Relaxed surfaces of CuTlS2 (I-42d)

Miller indices refer to the conventional cell with roughly a = 5.6 Å, c = 11.3 Å. A slab's termination, or an adsorbate's site, needn't be the most stable one. Unless it was free, the lattice is the bulk crystal's, which may come from another functional.

A (102) slab with H added as an adsorbate (8 Cu, 1 H, 16 S and 8 Tl atoms), relaxed in r2SCAN with the first 16 atoms held:
33
Lattice="5.626 0 0 0 15.9184 0 0 0 20.7408" pbc="T T F"
Tl 3.306 1.876 5.489
S 1.514 4.154 5.855
S 1.78 7.969 6.133
S 1.184 0.097 6.233
S 1.325 11.704 6.206
Cu 2.499 5.934 6.626
Cu 2.497 9.932 6.725
Tl 2.374 13.901 6.655
Tl 0.146 3.802 7.893
Tl 0.024 7.978 7.951
S 4.26 10.179 8.044
Cu 0.051 11.984 8.076
Cu 0.014 0.101 8.17
S 4.079 5.929 8.176
S 4.479 13.942 8.176
S 4.204 1.831 8.266
S 1.376 0.18 10.014
Cu 2.836 1.909 10.09
S 1.641 3.986 10.085
S 1.294 11.929 10.057
Cu 2.852 5.94 10.17
S 1.394 7.744 10.199
Tl 2.87 14.051 10.235
Tl 2.878 9.873 10.297
Cu 5.304 8.03 11.541
Tl 5.137 4.127 11.568
Cu 5.374 11.655 11.58
S 4.045 1.947 12.023
S 4.057 6.286 12.077
S 4.351 9.87 12.335
S 4.53 13.644 12.264
Tl 0.738 0.492 12.823
H 3.566 13.307 13.144

A (102) slab with H added as an adsorbate (8 Cu, 1 H, 16 S and 8 Tl atoms), relaxed in r2SCAN with the first 16 atoms held:
33
Lattice="5.626 0 0 0 15.9184 0 0 0 20.7408" pbc="T T F"
Tl 3.306 1.876 5.489
S 1.514 4.154 5.855
S 1.78 7.969 6.133
S 1.184 0.097 6.233
S 1.325 11.704 6.206
Cu 2.499 5.934 6.626
Cu 2.497 9.932 6.725
Tl 2.374 13.901 6.655
Tl 0.146 3.802 7.893
Tl 0.024 7.978 7.951
S 4.26 10.179 8.044
Cu 0.051 11.984 8.076
Cu 0.014 0.101 8.17
S 4.079 5.929 8.176
S 4.479 13.942 8.176
S 4.204 1.831 8.266
S 1.368 0.131 10.011
Cu 2.87 1.807 10.106
S 1.716 3.946 10.076
Cu 2.826 5.924 10.075
S 1.238 11.958 10.077
S 1.468 7.756 10.192
Tl 2.858 9.958 10.306
Tl 2.937 14.062 10.338
Cu 5.384 8.116 11.54
Tl 5.371 3.584 11.579
Cu 5.295 11.95 11.636
S 4.382 6.112 11.812
S 3.814 1.833 12.175
S 4.478 9.95 12.239
S 4.219 13.678 12.432
Tl 0.421 15.84 12.796
H 3.635 6.051 12.932

A (102) slab (8 Cu, 16 S and 8 Tl atoms), relaxed in r2SCAN with the first 16 atoms held:
32
Lattice="5.626 0 0 0 15.9184 0 0 0 20.7408" pbc="T T F"
Tl 3.306 1.876 5.489
S 1.514 4.154 5.855
S 1.78 7.969 6.133
S 1.184 0.097 6.233
S 1.325 11.704 6.206
Cu 2.499 5.934 6.626
Cu 2.497 9.932 6.725
Tl 2.374 13.901 6.655
Tl 0.146 3.802 7.893
Tl 0.024 7.978 7.951
S 4.26 10.179 8.044
Cu 0.051 11.984 8.076
Cu 0.014 0.101 8.17
S 4.079 5.929 8.176
S 4.479 13.942 8.176
S 4.204 1.831 8.266
S 1.394 0.16 9.973
Cu 2.829 1.89 10.074
S 1.667 3.968 10.066
S 1.264 11.985 10.064
Cu 2.861 5.931 10.16
S 1.443 7.733 10.199
Tl 2.835 9.935 10.291
Tl 2.96 14.105 10.349
Cu 5.305 7.976 11.52
Tl 5.189 4.019 11.585
Cu 5.313 11.982 11.617
S 4.008 1.899 12.004
S 4.128 6.208 12.037
S 4.599 9.945 12.104
S 4.326 13.761 12.389
Tl 0.499 0.111 12.751

A (102) slab (8 Cu, 16 S and 8 Tl atoms), relaxed in HSE06+D4 with the first 16 atoms held:
32
Lattice="5.626 0 0 0 15.9184 0 0 0 20.7408" pbc="T T F"
Tl 3.306 1.876 5.489
S 1.514 4.154 5.855
S 1.78 7.969 6.133
S 1.184 0.097 6.233
S 1.325 11.704 6.206
Cu 2.499 5.934 6.626
Cu 2.497 9.932 6.725
Tl 2.374 13.901 6.655
Tl 0.146 3.802 7.893
Tl 0.024 7.978 7.951
S 4.26 10.179 8.044
Cu 0.051 11.984 8.076
Cu 0.014 0.101 8.17
S 4.079 5.929 8.176
S 4.479 13.942 8.176
S 4.204 1.831 8.266
S 1.604 0.138 9.952
S 1.634 4.02 10.039
Cu 2.895 2.061 10.134
Cu 2.85 6.044 10.144
S 1.283 11.905 10.065
S 1.371 7.829 10.157
Tl 2.897 13.806 10.201
Tl 2.885 9.869 10.261
Tl 5.273 4.285 11.505
Cu 5.239 8.064 11.546
Tl 5.366 0.13 11.554
Cu 5.306 11.965 11.617
S 4.037 6.263 12.103
S 4.089 2.133 12.179
S 4.368 10.021 12.205
S 4.34 13.884 12.284
